Relaxed point defects in In3Ti8O17 (C2/m)

Each is one defect in a periodic cell, named by the atoms that it adds and removes. Nearby atoms may have rearranged, and its site needn't be the most stable one. Unless it was free, the lattice is the bulk crystal's, which may come from another functional.

One O vacancy (In9O50Ti24, net moment 0.7 μB), relaxed in r2SCAN:
83
Lattice="8.0755 -5.6613 0.0356 8.0755 5.6613 0.0356 14.9399 0 11.9953" pbc="T T T"
Ti 1.658 -0.029 0.718
O 5.157 1.857 0.739
O 5.157 -1.94 0.761
O 13.229 -0.05 0.764
Ti 9.728 1.869 0.803
Ti 9.732 -1.901 0.855
O 10.189 -3.82 1.029
O 10.185 3.729 1.03
O 10.161 -0.041 1.064
Ti 11.979 -3.806 1.995
Ti 11.982 -0.032 1.993
Ti 11.971 3.735 2.016
O 3.411 -0.038 2.146
O 11.45 -1.92 2.221
O 11.466 1.842 2.229
O 16.924 -0.067 2.618
O 8.824 -1.942 2.659
O 8.847 1.847 2.654
In 15.107 -1.733 2.83
In 6.997 0.154 2.828
In 15.081 2.02 2.817
O 13.213 -3.835 3.515
O 13.214 -0.067 3.499
O 13.239 3.737 3.519
O 10.633 -3.806 3.882
Ti 10.123 -1.921 3.897
O 10.634 -0.038 3.913
Ti 18.207 -0.036 3.863
Ti 10.135 1.849 3.889
O 10.663 3.73 3.873
Ti 12.343 -3.834 5.101
Ti 12.368 -0.043 5.096
Ti 12.365 3.755 5.097
O 11.86 -1.933 5.213
O 11.889 1.853 5.213
O 19.906 -0.04 5.253
O 17.291 -0.067 5.446
O 17.338 -3.781 5.601
O 17.31 3.736 5.598
In 15.638 1.721 5.971
In 15.639 -1.817 6.071
In 23.509 -0.028 6.065
O 13.617 -3.872 6.476
O 13.662 -0.056 6.454
O 13.645 3.819 6.473
O 11.046 -0.037 6.816
O 19.094 -1.94 6.876
O 19.063 1.862 6.87
Ti 18.614 -3.808 6.972
Ti 18.499 -0.05 7.004
Ti 18.586 3.731 6.977
Ti 12.808 -0.038 8.122
O 20.368 -3.806 8.151
Ti 20.839 -1.91 8.157
O 20.214 -0.037 8.215
Ti 20.82 1.85 8.167
O 20.332 3.737 8.162
O 17.772 -3.843 8.58
O 17.751 3.774 8.584
In 16.308 0.093 8.698
In 23.998 0.446 9.174
O 14.169 -0.099 9.302
O 22.156 -1.886 9.382
O 22.142 1.828 9.377
In 24.106 -2.93 9.806
O 19.526 1.866 9.841
O 19.54 -1.931 9.858
O 27.688 -0.03 9.858
Ti 19.102 3.755 10.05
Ti 19.058 -3.804 10.053
Ti 19.107 -0.041 10.077
O 20.89 -3.816 10.982
O 20.89 -0.026 11.008
O 20.879 3.741 11.001
O 17.659 -0.059 11.123
Ti 21.341 1.877 11.242
Ti 21.293 -1.912 11.262
O 25.843 -1.937 11.262
Ti 29.412 -0.023 11.269
O 25.891 1.798 11.319
O 23.024 -1.994 11.957
O 23.004 1.85 12.009
O 22.991 5.641 11.998
